Relaxed surfaces of AlTi7Si8Pt8 (F-43m)

Miller indices refer to the conventional cell with roughly a = 11.7 Å. A slab's termination, or an adsorbate's site, needn't be the most stable one. Unless it was free, the lattice is the bulk crystal's, which may come from another functional.

A (111) slab (2 Al, 16 Pt, 16 Si and 14 Ti atoms), relaxed in r2SCAN with the first 24 atoms held:
48
Lattice="8.2931 0 0 -4.1465 7.182 0 0 0 26.5605" pbc="T T F"
Si 0 2.384 10.749
Si 4.147 2.394 10.743
Si -2.082 5.99 10.749
Si 2.082 5.99 10.749
Pt 2.076 1.199 11.588
Pt 6.217 1.199 11.588
Pt 0 4.788 11.59
Pt 4.147 4.785 11.588
Al 0 0 12.435
Ti -2.069 3.594 12.439
Ti 2.069 3.594 12.439
Ti 0 7.177 12.439
Si 2.065 1.192 14.121
Si 6.228 1.192 14.121
Si 0 4.788 14.128
Si 4.147 4.798 14.121
Pt 0 0 14.978
Pt -2.072 3.591 14.974
Pt 2.072 3.591 14.974
Pt 0 7.181 14.974
Ti 0 2.399 15.817
Ti 4.147 2.394 15.821
Ti -2.069 5.982 15.817
Ti 2.069 5.982 15.817
Si 0 0 7.683
Si 4.147 0.002 7.69
Si 2.075 3.59 7.69
Si 6.218 3.59 7.69
Pt 0 2.395 8.238
Pt -2.072 5.984 8.238
Pt 2.072 5.984 8.238
Pt 4.147 2.394 8.254
Ti 2.068 1.194 9.013
Ti 6.226 1.194 9.013
Ti 0 4.788 9.009
Ti 4.147 4.795 9.013
Si 0 0 17.548
Si 4.147 0.013 17.54
Si 2.084 3.585 17.54
Si 6.209 3.585 17.54
Pt 0 2.361 18.336
Pt -2.102 6.002 18.336
Pt 2.102 6.002 18.336
Pt 4.147 2.394 18.389
Al 0 4.788 18.918
Ti 2.084 1.203 19.125
Ti 6.21 1.203 19.125
Ti 4.147 4.776 19.125

A (511) slab (5 Al, 40 Pt, 40 Si and 35 Ti atoms), relaxed in r2SCAN with the first 48 atoms held:
120
Lattice="8.2931 0 0 -4.1465 21.546 0 0 0 25.4391" pbc="T T F"
Si 2.082 3.599 10.749
Si 6.211 3.599 10.749
Si 0 14.364 10.747
Si 4.147 14.361 10.759
Pt 2.074 9.975 11.029
Pt 6.219 9.975 11.029
Pt 4.147 20.747 11.03
Pt 0 20.75 11.032
Ti 0 5.584 11.318
Al 4.147 5.586 11.311
Ti -2.078 16.364 11.313
Ti 2.078 16.364 11.313
Si 2.082 7.573 11.873
Si 6.211 7.573 11.873
Si 0 18.357 11.864
Si 4.147 18.354 11.876
Pt 0 3.193 12.159
Pt 4.147 3.189 12.159
Pt -2.07 13.966 12.156
Pt 2.07 13.966 12.156
Ti 0 9.576 12.44
Ti 4.147 9.578 12.434
Ti -2.078 20.344 12.439
Ti 2.078 20.344 12.439
Si 0 0.795 13.016
Si 4.147 0.798 13.004
Si -2.082 11.579 13.007
Si 2.082 11.579 13.007
Pt 0 7.181 13.287
Pt 4.147 7.184 13.289
Pt -2.074 17.955 13.286
Pt 2.074 17.955 13.286
Ti 2.069 2.798 13.57
Ti 6.224 2.798 13.57
Ti 0 13.564 13.575
Al 4.147 13.566 13.569
Si 0 4.788 14.133
Si 4.147 4.791 14.121
Si -2.082 15.553 14.13
Si 2.082 15.553 14.13
Pt 2.076 0.4 14.413
Pt 6.217 0.4 14.413
Pt 0 11.173 14.416
Pt 4.147 11.169 14.416
Ti 2.069 6.778 14.696
Ti 6.224 6.778 14.696
Ti 0 17.556 14.697
Ti 4.147 17.558 14.691
Si 0 2.921 7.762
Si 4.147 2.917 7.759
Ti 2.09 4.568 7.776
Ti 6.203 4.568 7.776
Pt 4.147 8.626 7.842
Si -2.081 13.708 7.754
Si 2.081 13.708 7.754
Ti 0 15.31 7.757
Ti 4.147 15.349 7.751
Pt 0 8.66 7.861
Pt -2.027 19.407 7.902
Pt 2.027 19.407 7.902
Si 4.147 6.238 8.482
Si 0 6.271 8.472
Si -2.083 17.025 8.472
Si 2.083 17.025 8.472
Pt 2.072 2.12 8.795
Pt 6.221 2.12 8.795
Pt 0 12.911 8.808
Pt 4.147 12.91 8.791
Ti 2.078 8.354 9.117
Ti 6.215 8.354 9.117
Ti 4.147 19.134 9.087
Al 0 19.099 9.265
Si 0 10.475 9.535
Si 4.147 10.468 9.518
Si -2.065 21.228 9.544
Si 2.065 21.228 9.544
Pt 2.07 5.967 9.936
Pt 6.223 5.967 9.936
Pt 0 16.73 9.899
Pt 4.147 16.752 9.937
Ti 0 1.569 10.169
Ti 4.147 1.578 10.169
Ti -2.08 12.343 10.175
Ti 2.08 12.343 10.175
Si 0 8.821 15.26
Si 4.147 8.814 15.294
Si -2.071 19.577 15.289
Si 2.071 19.577 15.289
Pt 2.073 4.369 15.508
Pt 6.221 4.369 15.508
Pt 0 15.145 15.499
Pt 4.147 15.147 15.506
Al 4.147 21.443 15.791
Ti -2.069 10.783 15.85
Ti 2.069 10.783 15.85
Ti 0 21.526 15.851
Si 2.055 2.011 16.414
Si 6.238 2.011 16.414
Si 4.147 12.815 16.425
Si 0 12.815 16.459
Pt 2.104 8.35 16.639
Pt 6.189 8.35 16.639
Pt 0 19.146 16.656
Pt 4.147 19.105 16.661
Ti 4.147 4.139 16.99
Ti 0 4.197 17.046
Ti -2.072 14.975 16.977
Ti 2.072 14.975 16.977
Si 2.109 5.894 17.501
Si 6.184 5.894 17.501
Al 0 7.317 17.516
Si 0 16.695 17.478
Si 4.147 16.693 17.49
Pt 0 1.695 17.563
Pt 4.147 1.714 17.627
Pt -2.083 12.518 17.639
Pt 2.083 12.518 17.639
Ti -2.065 18.241 17.808
Ti 2.065 18.241 17.808
Ti 4.147 7.467 17.878

A (100) slab (2 Al, 16 Pt, 16 Si and 14 Ti atoms), relaxed in r2SCAN with the first 20 atoms held:
48
Lattice="8.2931 0 0 0 8.2931 0 0 0 26.4296" pbc="T T F"
Al 0 0 11.748
Si 2.065 2.065 11.748
Si 6.228 2.065 11.748
Ti 0 4.147 11.741
Ti 4.147 4.147 11.748
Si 2.065 6.228 11.748
Si 6.228 6.228 11.748
Ti 4.147 0 11.754
Pt 0 2.076 13.216
Pt 4.147 2.072 13.214
Pt 0 6.217 13.216
Pt 4.147 6.221 13.214
Si 0 0 14.668
Si 4.147 0 14.68
Ti 2.078 2.069 14.68
Ti 6.215 2.069 14.68
Si 0 4.147 14.68
Si 4.147 4.147 14.692
Ti 2.078 6.224 14.68
Ti 6.215 6.224 14.68
Pt 0 2.066 7.655
Pt 0 6.228 7.655
Si 0 0 8.847
Si 4.147 0 8.844
Ti 2.325 2.073 8.813
Ti 5.968 2.073 8.813
Si 0 4.147 8.817
Si 4.147 4.147 8.843
Ti 2.325 6.22 8.813
Ti 5.968 6.22 8.813
Pt 2.071 0 10.295
Pt 6.222 0 10.295
Pt 2.068 4.147 10.299
Pt 6.225 4.147 10.299
Pt 2.043 0 16.137
Pt 6.25 0 16.137
Pt 2.008 4.147 16.146
Pt 6.285 4.147 16.146
Al 4.147 4.147 17.351
Ti 4.147 0 17.56
Si 1.971 2.068 17.643
Si 6.322 2.068 17.643
Si 1.971 6.225 17.643
Si 6.322 6.225 17.643
Ti 0 0 17.695
Ti 0 4.147 17.701
Pt 4.147 2.123 18.752
Pt 4.147 6.17 18.752

A (311) slab (3 Al, 24 Pt, 24 Si and 21 Ti atoms), relaxed in r2SCAN with the first 28 atoms held:
72
Lattice="8.2931 0 0 -4.1465 13.7525 0 0 0 25.3099" pbc="T T F"
Pt 4.147 3.747 10.887
Pt 0 3.751 10.888
Pt -2.074 10.627 10.886
Pt 2.074 10.627 10.886
Si 0 1.245 11.34
Si 4.147 1.25 11.329
Si -2.082 8.119 11.325
Si 2.082 8.119 11.325
Ti 2.069 3.13 12.215
Ti 6.224 3.13 12.215
Ti 0 10.002 12.213
Ti 4.147 10.005 12.207
Pt 2.076 0.626 12.653
Pt 6.217 0.626 12.653
Pt 0 7.5 12.655
Pt 4.147 7.503 12.658
Si 0 5.001 13.097
Si 4.147 5.006 13.086
Si -2.082 11.885 13.1
Si 2.082 11.885 13.1
Al 0 0 13.981
Ti -2.069 6.872 13.979
Ti 2.069 6.872 13.979
Ti 0 13.75 13.987
Pt 2.072 4.376 14.422
Pt 6.221 4.376 14.422
Pt 4.147 11.249 14.423
Pt 0 11.253 14.424
Pt 2.078 3.17 7.558
Pt 6.215 3.17 7.558
Si 2.072 0.779 7.991
Si 6.221 0.779 7.991
Si 4.147 7.91 8.306
Si 0 7.972 8.281
Ti -2.171 9.636 8.581
Ti 2.171 9.636 8.581
Ti 0 2.547 8.668
Ti 4.147 2.551 8.673
Pt 0 0.073 9.122
Pt 4.147 0.061 9.133
Pt -2.058 7.027 9.169
Pt 2.058 7.027 9.169
Si 4.147 11.313 9.524
Si 2.091 4.548 9.562
Si 6.202 4.548 9.562
Si 0 11.292 9.555
Ti 0 6.222 10.447
Al 4.147 6.229 10.449
Ti -2.079 13.115 10.421
Ti 2.079 13.115 10.421
Si 0 8.802 14.847
Si 2.059 1.881 14.876
Si 6.234 1.881 14.876
Si 4.147 8.818 14.868
Ti 4.147 3.714 15.745
Ti 0 3.721 15.775
Ti -2.076 10.786 15.879
Ti 2.076 10.786 15.879
Pt 0 1.217 16.146
Pt 4.147 1.249 16.164
Pt -2.13 8.199 16.151
Pt 2.13 8.199 16.151
Si 2.071 5.678 16.643
Si 6.222 5.678 16.643
Si 0 12.459 16.61
Si 4.147 12.465 16.584
Ti 2.075 0.195 17.172
Ti 6.218 0.195 17.172
Al 0 7.687 17.226
Ti 4.147 7.547 17.415
Pt 4.147 5.112 17.77
Pt 0 5.265 17.753

A (331) slab (4 Al, 32 Pt, 32 Si and 28 Ti atoms), relaxed in r2SCAN with the first 36 atoms held:
96
Lattice="8.2931 0 0 4.1465 18.0743 0 0 0 26.1449" pbc="T T F"
Si 2.065 1.429 11.402
Si 6.228 1.429 11.402
Si 4.147 10.464 11.394
Si 8.293 10.476 11.391
Pt 4.147 0 11.731
Pt 2.074 9.038 11.73
Pt 6.219 9.038 11.73
Pt 4.147 18.072 11.728
Ti 4.147 7.617 12.065
Ti 8.293 7.61 12.067
Ti 6.224 16.648 12.071
Ti 10.362 16.648 12.071
Si 8.293 4.745 12.742
Si 4.147 4.756 12.74
Si 6.228 13.792 12.731
Si 10.358 13.792 12.731
Pt 2.076 3.331 13.075
Pt 6.217 3.331 13.075
Pt 4.147 12.366 13.075
Pt 8.293 12.365 13.079
Ti 4.147 1.896 13.414
Al 8.293 1.903 13.412
Ti 6.215 10.939 13.408
Ti 10.371 10.939 13.408
Si 2.082 8.088 14.093
Si 6.211 8.088 14.093
Si 4.147 17.135 14.082
Si 8.293 17.123 14.085
Pt 4.147 6.656 14.419
Pt 8.293 6.659 14.422
Pt 6.221 15.697 14.421
Pt 10.366 15.697 14.421
Ti 2.069 5.233 14.762
Ti 6.224 5.233 14.762
Ti 4.147 14.269 14.757
Ti 8.293 14.276 14.756
Si 2.071 0.17 7.683
Si 6.222 0.17 7.683
Pt 4.147 16.976 7.863
Pt 8.293 16.976 7.856
Ti 6.229 15.466 8.027
Ti 10.358 15.466 8.027
Si 6.221 12.708 8.813
Si 10.365 12.708 8.813
Si 4.147 3.634 9.029
Si 8.293 3.634 9.024
Pt 2.074 2.325 9.078
Pt 6.219 2.325 9.078
Pt 4.147 11.374 9.183
Pt 8.293 11.454 9.205
Ti 4.147 0.913 9.315
Ti 8.293 0.916 9.324
Ti 6.224 9.94 9.392
Ti 10.362 9.94 9.392
Si 4.147 16.12 10.09
Si 8.293 16.104 10.089
Si 2.074 7.069 10.173
Si 6.219 7.069 10.173
Pt 4.147 5.708 10.406
Pt 8.293 5.715 10.39
Pt 6.215 14.742 10.412
Pt 10.371 14.742 10.412
Ti 2.068 4.3 10.68
Ti 6.225 4.3 10.68
Ti 4.147 13.317 10.722
Al 8.293 13.383 10.786
Si 2.054 2.342 15.398
Si 6.239 2.342 15.398
Si 4.147 11.423 15.457
Si 8.293 11.374 15.473
Pt 4.147 0.966 15.732
Pt 8.293 0.965 15.74
Pt 6.255 10.002 15.761
Pt 10.332 10.002 15.761
Al 4.147 8.69 15.898
Ti 8.293 8.509 16.127
Ti 6.213 17.628 16.067
Ti 10.373 17.628 16.067
Si 4.147 5.324 16.602
Si 8.293 5.443 16.721
Si 6.215 14.722 16.791
Si 10.371 14.722 16.791
Pt 2.074 4.14 17.001
Pt 6.219 4.14 17.001
Pt 4.147 13.34 17.147
Pt 8.293 13.29 17.066
Ti 6.202 11.915 17.379
Ti 10.384 11.915 17.379
Ti 4.147 2.701 17.52
Ti 8.293 2.713 17.518
Si 8.293 17.962 18.049
Si 4.147 18.071 18.134
Pt 6.199 16.66 18.322
Pt 10.388 16.66 18.322
Al 8.293 15.327 18.501
Ti 4.147 15.272 18.734

A (210) slab (4 Al, 32 Pt, 32 Si and 28 Ti atoms), relaxed in r2SCAN with the first 44 atoms held:
96
Lattice="11.7282 0 0 -5.8641 13.1125 0 0 0 25.191" pbc="T T F"
Al 0 0 10.628
Si 2.92 0 10.628
Ti 5.864 0 10.628
Si 8.808 0 10.628
Ti -2.932 6.562 10.631
Si 0 6.562 10.618
Ti 2.932 6.55 10.625
Si 5.864 6.551 10.639
Pt 1.467 4.589 11.283
Pt 7.332 4.588 11.281
Pt -1.467 11.145 11.284
Pt 4.396 11.143 11.285
Si 0 2.612 11.934
Ti 2.932 2.625 11.934
Si 5.864 2.633 11.945
Ti 8.796 2.62 11.946
Si -2.932 9.179 11.94
Ti -0.007 9.179 11.94
Si 2.932 9.179 11.94
Ti 5.871 9.179 11.94
Pt 1.468 0.657 12.598
Pt 7.331 0.656 12.596
Pt -1.467 7.213 12.595
Pt 4.396 7.215 12.594
Ti -2.932 11.795 13.248
Si 5.864 11.807 13.24
Ti 0 5.245 13.251
Si 2.944 5.245 13.251
Al 5.864 5.245 13.251
Si 8.784 5.245 13.251
Si 0 11.796 13.262
Ti 2.932 11.807 13.254
Pt -1.467 3.277 13.907
Pt 4.396 3.275 13.907
Pt -4.398 9.834 13.906
Pt 1.468 9.833 13.904
Ti -0.007 1.311 14.562
Si 2.932 1.311 14.562
Ti 5.871 1.311 14.562
Si 8.796 1.311 14.562
Ti -2.932 7.87 14.556
Si 0 7.878 14.567
Ti 2.932 7.865 14.568
Si 5.864 7.857 14.557
Pt 7.454 3.266 7.577
Pt 4.578 9.855 7.589
Ti 8.987 1.303 8.016
Si -3.049 7.844 8.01
Ti 6.037 7.861 8.015
Si 0.005 1.304 8.09
Si 6.065 1.385 8.116
Si 3.208 7.967 8.144
Ti 2.552 1.703 8.201
Al -0.73 8.376 8.632
Pt 1.527 12.543 8.737
Pt -1.491 5.909 8.764
Pt 4.454 5.97 8.751
Pt -4.367 12.506 8.786
Ti 0.168 3.796 9.24
Ti -2.793 10.414 9.192
Ti 5.845 3.94 9.341
Si 2.944 4.023 9.291
Si 8.9 3.955 9.331
Ti 2.933 10.515 9.302
Si 0.033 10.637 9.318
Si 6.011 10.56 9.358
Pt 4.377 1.969 9.942
Pt 1.451 8.529 9.905
Pt 10.259 1.98 10.035
Pt 7.336 8.534 10.046
Pt 1.452 5.883 15.158
Pt 7.327 5.917 15.248
Pt -1.495 12.465 15.15
Pt 4.403 12.467 15.247
Si -2.804 10.431 15.839
Si 0.125 3.854 15.859
Si 5.865 3.892 15.861
Ti 8.757 3.928 15.856
Si 2.944 10.428 15.853
Ti 5.839 10.484 15.86
Ti 3.102 4.051 15.975
Al 0.136 10.604 15.977
Pt 1.564 1.942 16.431
Pt 7.314 1.899 16.413
Pt -1.362 8.52 16.434
Pt 4.382 8.471 16.427
Ti 5.461 6.187 16.972
Ti 2.462 12.66 16.967
Si -5.622 13.072 17.04
Si -2.705 6.536 17.061
Ti 3.125 0.01 17.186
Si 2.893 6.524 17.168
Ti 0.216 6.576 17.178
Si -0.059 13.055 17.188
Pt -1.333 4.651 17.59
Pt -4.266 11.174 17.596

A (311) slab (3 Al, 24 Pt, 24 Si and 21 Ti atoms), relaxed in r2SCAN with the first 32 atoms held:
72
Lattice="8.2931 0 0 -4.1465 13.7525 0 0 0 24.873" pbc="T T F"
Al 4.147 6.251 10.445
Ti -2.078 13.123 10.443
Ti 2.078 13.123 10.443
Ti 0 6.248 10.451
Pt 4.147 3.747 10.887
Pt 0 3.751 10.888
Pt -2.074 10.627 10.886
Pt 2.074 10.627 10.886
Si 0 1.245 11.34
Si 4.147 1.25 11.329
Si -2.082 8.119 11.325
Si 2.082 8.119 11.325
Ti 2.069 3.13 12.215
Ti 6.224 3.13 12.215
Ti 0 10.002 12.213
Ti 4.147 10.005 12.207
Pt 2.076 0.626 12.653
Pt 6.217 0.626 12.653
Pt 0 7.5 12.655
Pt 4.147 7.503 12.658
Si 0 5.001 13.097
Si 4.147 5.006 13.086
Si -2.082 11.885 13.1
Si 2.082 11.885 13.1
Al 0 0 13.981
Ti -2.069 6.872 13.979
Ti 2.069 6.872 13.979
Ti 0 13.75 13.987
Pt 2.072 4.376 14.422
Pt 6.221 4.376 14.422
Pt 4.147 11.249 14.423
Pt 0 11.253 14.424
Pt 2.075 3.181 7.55
Pt 6.218 3.181 7.55
Pt 4.147 10.061 7.539
Pt 0 10.026 7.552
Si 2.074 0.797 7.998
Si 6.219 0.797 7.998
Si 0 7.654 7.998
Si 4.147 7.652 8.034
Ti 0 2.567 8.673
Ti 4.147 2.581 8.677
Ti -2.083 9.438 8.673
Ti 2.083 9.438 8.673
Pt 0 0.085 9.122
Pt 4.147 0.096 9.136
Pt -2.076 6.951 9.134
Pt 2.076 6.951 9.134
Si 2.091 4.507 9.592
Si 6.202 4.507 9.592
Si 0 11.379 9.563
Si 4.147 11.38 9.572
Si 2.062 1.917 14.89
Si 6.231 1.917 14.89
Si 0 8.815 14.888
Si 4.147 8.819 14.938
Ti 0 3.846 15.898
Ti 4.147 3.821 15.891
Ti -2.068 10.759 15.874
Ti 2.068 10.759 15.874
Pt 0 1.278 16.147
Pt -2.104 8.151 16.147
Pt 2.104 8.151 16.147
Pt 4.147 1.298 16.162
Si 2.129 5.582 16.605
Si 6.164 5.582 16.605
Si 0 12.485 16.598
Si 4.147 12.491 16.569
Al 0 6.946 16.826
Ti 2.074 0.228 17.137
Ti 6.219 0.228 17.137
Ti 4.147 7.084 17.252

A (511) slab (5 Al, 40 Pt, 40 Si and 35 Ti atoms), relaxed in r2SCAN with the first 44 atoms held:
120
Lattice="8.2931 0 0 -4.1465 21.546 0 0 0 25.9877" pbc="T T F"
Pt 2.076 8.38 11.016
Pt 6.217 8.38 11.016
Pt 4.147 19.149 11.019
Pt 0 19.153 11.019
Ti 0 3.992 11.294
Ti 4.147 3.99 11.3
Ti -2.069 14.758 11.299
Ti 2.069 14.758 11.299
Si 2.065 5.993 11.866
Si 6.228 5.993 11.866
Si 0 16.755 11.876
Si 4.147 16.758 11.864
Pt 0 1.598 12.149
Pt 4.147 1.595 12.147
Pt -2.072 12.369 12.146
Pt 2.072 12.369 12.146
Al 0 7.98 12.428
Ti 4.147 7.978 12.435
Ti -2.069 18.758 12.43
Ti 2.069 18.758 12.43
Si 2.065 9.967 12.99
Si 6.228 9.967 12.99
Si 0 20.748 12.993
Si 4.147 20.751 12.981
Pt 0 5.583 13.276
Pt 4.147 5.587 13.276
Pt -2.076 16.36 13.273
Pt 2.076 16.36 13.273
Ti 2.078 1.192 13.556
Ti 6.215 1.192 13.556
Ti 0 11.972 13.551
Ti 4.147 11.97 13.557
Si 0 3.192 14.121
Si 4.147 3.189 14.133
Si -2.065 13.973 14.124
Si 2.065 13.973 14.124
Pt 0 9.578 14.406
Pt 4.147 9.575 14.404
Pt -2.072 20.349 14.403
Pt 2.072 20.349 14.403
Ti 2.078 5.192 14.687
Ti 6.215 5.192 14.687
Al 0 15.96 14.686
Ti 4.147 15.958 14.692
Si 0 1.315 7.826
Si 4.147 1.345 7.782
Ti 2.024 3.003 7.765
Ti 6.269 3.003 7.765
Pt 4.147 7.034 7.837
Pt 0 7.141 7.83
Pt -2.057 17.809 7.843
Pt 2.057 17.809 7.843
Ti 0 13.732 7.943
Al 4.147 13.528 8.099
Si 0 4.735 8.406
Si 4.147 4.674 8.425
Si -2.06 15.408 8.369
Si 2.06 15.408 8.369
Pt 2.087 0.541 8.806
Pt 6.206 0.541 8.806
Pt 4.147 11.179 8.84
Pt 0 11.286 8.872
Ti 2.058 6.765 9.101
Ti 6.235 6.765 9.101
Ti 0 17.547 9.109
Ti 4.147 17.57 9.086
Si 4.147 8.788 9.537
Si -2.09 19.667 9.524
Si 2.09 19.667 9.524
Si 0 8.86 9.572
Pt 2.068 4.37 9.912
Pt 6.225 4.37 9.912
Pt 0 15.133 9.939
Pt 4.147 15.179 9.925
Ti 2.078 10.751 10.162
Ti 6.215 10.751 10.162
Ti 0 21.511 10.183
Al 4.147 21.511 10.182
Si 0 12.78 10.739
Si 4.147 12.778 10.749
Si 2.059 2.006 10.754
Si 6.234 2.006 10.754
Si 0 7.182 15.247
Si 4.147 7.18 15.242
Si -2.063 17.971 15.262
Si 2.063 17.971 15.262
Pt 2.053 2.795 15.508
Pt 6.24 2.795 15.508
Pt 0 13.532 15.496
Pt 4.147 13.54 15.506
Ti 2.051 9.186 15.797
Ti 6.242 9.186 15.797
Ti 4.147 19.949 15.85
Ti 0 19.943 15.86
Si 2.074 0.454 16.413
Si 6.219 0.454 16.413
Si 4.147 11.229 16.419
Si 0 11.235 16.526
Pt 2.055 6.769 16.648
Pt 6.238 6.769 16.648
Pt 0 17.523 16.614
Pt 4.147 17.559 16.631
Al 4.147 2.711 16.872
Ti 0 2.648 17.01
Ti -2.062 13.364 16.995
Ti 2.062 13.364 16.995
Si 0 15.11 17.438
Si 2.085 4.367 17.499
Si 6.208 4.367 17.499
Si 4.147 15.11 17.475
Pt 0 0.166 17.618
Pt 4.147 0.267 17.584
Pt 2.135 10.756 17.651
Pt 6.158 10.756 17.651
Ti -2.072 16.667 17.788
Ti 2.072 16.667 17.788
Ti 0 5.875 17.859
Ti 4.147 6.155 18.035
Si 2.923 8.448 18.317
Si 5.37 8.448 18.317

A (110) slab (3 Al, 24 Pt, 24 Si and 21 Ti atoms), relaxed in r2SCAN with the first 24 atoms held:
72
Lattice="8.2931 0 0 0 11.7282 0 0 0 25.0748" pbc="T T F"
Ti 0 0.007 11.497
Ti 4.147 0 11.497
Pt 2.072 1.467 11.497
Pt 6.221 1.467 11.497
Si 0 2.932 11.497
Si 4.147 2.944 11.497
Ti 0 5.857 11.497
Al 4.147 5.864 11.497
Pt 2.07 7.332 11.497
Pt 6.223 7.332 11.497
Si 0 8.796 11.497
Si 4.147 8.784 11.497
Si 2.065 0 13.578
Si 6.228 0 13.578
Ti 2.069 2.932 13.565
Ti 6.224 2.932 13.565
Pt 0 4.398 13.569
Pt 4.147 4.396 13.573
Si 2.082 5.864 13.561
Si 6.211 5.864 13.561
Ti 2.078 8.796 13.574
Ti 6.215 8.796 13.574
Pt 0 10.26 13.567
Pt 4.147 10.262 13.571
Ti 0 5.679 7.314
Ti 4.147 5.694 7.316
Ti 4.147 11.709 7.29
Si 4.147 2.886 7.359
Al 0 0.175 7.531
Pt 2.103 1.482 7.462
Pt 6.19 1.482 7.462
Si 0 2.844 7.46
Pt 2.075 7.218 7.494
Pt 6.218 7.218 7.494
Si 4.147 8.53 7.462
Si 0 8.438 7.614
Ti 2.075 2.966 9.438
Ti 6.218 2.966 9.438
Pt 4.147 4.411 9.448
Ti 2.103 8.816 9.416
Ti 6.19 8.816 9.416
Pt 0 10.24 9.407
Pt 4.147 10.313 9.368
Si 2.064 11.719 9.414
Si 6.229 11.719 9.414
Pt 0 4.419 9.459
Si 2.091 5.832 9.462
Si 6.202 5.832 9.462
Ti 4.147 0.03 15.626
Al 0 0.078 15.556
Pt 2.078 1.5 15.635
Pt 6.215 1.5 15.635
Si 0 2.909 15.646
Si 4.147 2.923 15.639
Ti 0 5.899 15.641
Ti 4.147 5.9 15.634
Si 0 8.809 15.637
Si 4.147 8.775 15.639
Pt 2.069 7.365 15.665
Pt 6.224 7.365 15.665
Pt 0 10.281 17.534
Pt 0 4.326 17.589
Pt 4.147 4.322 17.58
Si 2.075 5.648 17.575
Si 6.218 5.648 17.575
Pt 4.147 10.207 17.565
Si 2.074 11.585 17.598
Si 6.219 11.585 17.598
Ti 2.067 8.792 17.727
Ti 6.227 8.792 17.727
Ti 2.065 2.834 17.755
Ti 6.228 2.834 17.755

A (210) slab (4 Al, 32 Pt, 32 Si and 28 Ti atoms), relaxed in r2SCAN with the first 36 atoms held:
96
Lattice="11.7282 0 0 -5.8641 13.1125 0 0 0 24.5412" pbc="T T F"
Ti 0 5.245 10.629
Si 2.944 5.245 10.629
Al 5.864 5.245 10.629
Si 8.784 5.245 10.629
Ti -2.932 11.795 10.626
Si 0 11.796 10.64
Ti 2.932 11.807 10.632
Si 5.864 11.807 10.618
Pt -1.467 3.277 11.285
Pt 4.396 3.275 11.286
Pt -4.398 9.834 11.284
Pt 1.468 9.833 11.282
Ti -0.007 1.311 11.94
Si 2.932 1.311 11.94
Ti 5.871 1.311 11.94
Si 8.796 1.311 11.94
Ti -2.932 7.87 11.934
Si 0 7.878 11.946
Ti 2.932 7.865 11.946
Si 5.864 7.857 11.935
Pt 1.467 5.901 12.597
Pt 7.332 5.902 12.599
Pt -1.468 12.46 12.595
Pt 4.398 12.458 12.596
Si 5.864 3.939 13.241
Ti 8.796 3.928 13.249
Si 0 3.928 13.262
Ti 2.932 3.94 13.254
Si -2.92 10.49 13.252
Al 0 10.49 13.252
Si 2.92 10.49 13.252
Ti 5.864 10.49 13.252
Pt 1.468 1.966 13.904
Pt 7.331 1.967 13.906
Pt -1.468 8.52 13.908
Pt 4.398 8.522 13.907
Pt 1.508 8.436 7.532
Pt 7.367 8.474 7.509
Pt 10.324 1.815 7.562
Pt 4.536 1.95 7.565
Si 5.89 6.514 7.948
Ti 6.066 0.011 7.996
Si 0.01 6.533 7.971
Ti 3.084 6.536 8.021
Ti -2.802 6.609 8.025
Si 2.955 13.085 8.029
Si 3.184 0.062 8.111
Al 5.84 12.994 8.172
Pt 1.48 4.641 8.74
Pt 4.362 11.119 8.728
Pt -1.394 11.202 8.746
Pt 7.348 4.674 8.767
Ti 2.936 2.638 9.314
Ti 8.795 2.621 9.33
Si 0.048 2.666 9.307
Si 5.949 2.714 9.345
Ti 5.881 9.132 9.331
Ti 0.005 9.157 9.345
Si 2.969 9.19 9.306
Si -2.863 9.267 9.276
Pt 1.48 0.666 9.965
Pt 7.333 0.661 10.011
Pt -1.487 7.217 10.002
Pt 4.396 7.204 9.998
Ti 2.941 0.015 14.573
Si -2.897 6.566 14.609
Ti 0.016 6.575 14.567
Si 2.98 6.554 14.561
Ti 5.88 6.567 14.556
Si -5.832 13.106 14.591
Si 0.025 13.109 14.567
Ti 2.919 13.105 14.558
Pt 4.407 4.589 15.13
Pt -1.476 4.6 15.245
Pt -4.401 11.136 15.22
Pt 1.445 11.126 15.16
Al -0.009 2.604 15.838
Si 3.015 2.6 15.865
Si 8.808 2.572 15.861
Si 0.071 9.113 15.871
Si 5.915 9.116 15.864
Ti 6.021 2.732 15.958
Ti -2.767 9.266 15.963
Ti 3.088 9.278 15.952
Pt 4.461 0.637 16.411
Pt 10.259 0.602 16.421
Pt 1.579 7.157 16.398
Pt 7.348 7.17 16.431
Si 0.319 5.045 16.903
Ti 8.351 4.835 16.968
Ti -0.204 11.433 17.033
Ti 5.444 11.38 16.955
Si -2.714 11.705 16.957
Ti 2.863 4.915 17.108
Si 5.838 5.184 17.092
Si 2.939 11.721 17.063
